Relaxed surfaces of MnCo3 (P63/mmc)

Miller indices refer to the conventional cell with roughly a = 5.0 Å, c = 4.1 Å. A slab's termination, or an adsorbate's site, needn't be the most stable one. Unless it was free, the lattice is the bulk crystal's, which may come from another functional.

A (0001) slab (18 Co and 6 Mn atoms, net moment 54.8 μB), relaxed in r2SCAN:
24
Lattice="4.9762 0 0 -2.4881 4.3095 0 0 0 25.0342" pbc="T T F"
Mn 2.488 1.437 6.57
Co 0 1.395 7.29
Co -1.28 3.612 7.29
Co 1.28 3.612 7.29
Co 1.26 0.727 9.243
Co 3.716 0.727 9.243
Co 2.488 2.855 9.243
Mn 0 2.873 9.393
Mn 2.488 1.437 11.363
Co 0 1.433 11.48
Co -1.247 3.593 11.48
Co 1.247 3.593 11.48
Co 1.241 0.717 13.555
Co 3.735 0.717 13.555
Co 2.488 2.876 13.555
Mn 0 2.873 13.671
Mn 2.488 1.437 15.641
Co 0 1.455 15.792
Co -1.228 3.582 15.792
Co 1.228 3.582 15.792
Co 1.208 0.697 17.744
Co 3.768 0.697 17.744
Co 2.488 2.915 17.744
Mn 0 2.873 18.464
